Relaxed surfaces of AgLi (Pm-3m)

Miller indices refer to the conventional cell with roughly a = 3.1 Å. A slab's termination, or an adsorbate's site, needn't be the most stable one. Unless it was free, the lattice is the bulk crystal's, which may come from another functional.

A (110) slab (7 Ag and 7 Li atoms), relaxed in r2SCAN:
14
Lattice="3.1426 0 0 0 4.4444 0 0 0 27.7331" pbc="T T F"
Li 1.571 0 6.984
Ag 0 2.222 7.427
Ag 0 0 9.345
Li 1.571 2.222 9.516
Li 1.571 0 11.609
Ag 0 2.222 11.685
Ag 0 0 13.867
Li 1.571 2.222 13.867
Ag 0 2.222 16.048
Li 1.571 0 16.124
Li 1.571 2.222 18.217
Ag 0 0 18.388
Ag 0 2.222 20.306
Li 1.571 0 20.749

A (111) slab (18 Ag and 18 Li atoms), relaxed in r2SCAN:
36
Lattice="4.4444 0 0 0 7.6979 0 0 0 30.7297" pbc="T T F"
Ag 0 0.003 7.602
Li 2.222 6.185 7.889
Li 0 2.74 7.957
Ag 2.222 1.187 8.953
Ag 0 5.26 9.195
Li 2.222 3.819 9.822
Li 0 0.094 10.083
Ag 0 2.663 10.725
Ag 2.222 6.387 10.837
Li 2.222 1.305 11.684
Li 0 5.155 11.842
Ag 2.222 3.855 12.616
Ag 0 0.018 12.696
Li 0 2.59 13.483
Li 2.222 6.408 13.572
Ag 2.222 1.295 14.417
Ag 0 5.133 14.519
Li 0 0 15.365
Li 2.222 3.849 15.365
Ag 0 2.565 16.211
Ag 2.222 6.403 16.312
Li 2.222 1.29 17.157
Li 0 5.108 17.247
Ag 0 7.68 18.034
Ag 2.222 3.843 18.114
Li 0 2.543 18.887
Li 2.222 6.393 19.045
Ag 2.222 1.311 19.893
Ag 0 5.035 20.005
Li 0 7.604 20.647
Li 2.222 3.879 20.908
Ag 0 2.438 21.535
Ag 2.222 6.511 21.777
Li 2.222 1.513 22.841
Li 0 4.958 22.773
Ag 0 7.695 23.128

A (211) slab (12 Ag and 12 Li atoms), relaxed in r2SCAN:
24
Lattice="4.4444 0 0 0 5.4432 0 0 0 28.5128" pbc="T T F"
Li 0 4.481 7.04
Ag 0 1.707 7.502
Li 2.222 2.83 8.429
Ag 2.222 0.104 8.513
Ag 0 3.723 9.679
Li 0 0.958 9.893
Ag 2.222 1.895 11.087
Li 2.222 4.588 11.055
Li 0 2.792 12.296
Ag 0 0.045 12.364
Li 2.222 0.914 13.616
Ag 2.222 3.627 13.636
Ag 0 1.817 14.877
Li 0 4.529 14.897
Ag 2.222 5.398 16.148
Li 2.222 2.652 16.217
Ag 0 3.548 17.426
Li 0 0.855 17.458
Li 2.222 4.485 18.62
Ag 2.222 1.72 18.833
Ag 0 5.339 20
Li 0 2.614 20.084
Ag 2.222 3.736 21.01
Li 2.222 0.962 21.473

A (210) slab (22 Ag and 22 Li atoms), relaxed in r2SCAN:
44
Lattice="3.1426 0 0 0 14.0544 0 0 0 29.8598" pbc="T T F"
Ag 0 13.765 7.438
Li 1.571 1.959 7.781
Li 1.571 9.267 7.817
Ag 0 11.254 8.725
Ag 0 4.057 8.766
Li 1.571 6.341 8.946
Li 1.571 13.356 9.481
Ag 0 8.446 9.869
Ag 0 1.418 10.031
Li 1.571 10.518 10.735
Li 1.571 3.522 10.787
Ag 0 5.764 11.178
Ag 0 12.611 11.562
Li 1.571 7.779 12.026
Li 1.571 0.685 12.181
Ag 0 9.842 12.837
Ag 0 2.801 12.858
Li 1.571 4.981 13.345
Li 1.571 11.922 13.649
Ag 0 7.067 14.126
Ag 0 14.011 14.353
Li 1.571 2.108 14.93
Li 1.571 9.135 14.93
Ag 0 4.26 15.507
Ag 0 11.203 15.734
Li 1.571 6.349 16.21
Li 1.571 13.29 16.515
Ag 0 1.415 17.001
Ag 0 8.429 17.023
Li 1.571 3.531 17.679
Li 1.571 10.492 17.834
Ag 0 5.66 18.298
Ag 0 12.507 18.682
Li 1.571 0.694 19.073
Li 1.571 7.753 19.125
Ag 0 2.798 19.829
Ag 0 9.825 19.991
Li 1.571 4.915 20.379
Li 1.571 11.929 20.914
Ag 0 0.159 21.094
Ag 0 7.017 21.135
Li 1.571 9.004 22.043
Li 1.571 2.257 22.079
Ag 0 4.506 22.422
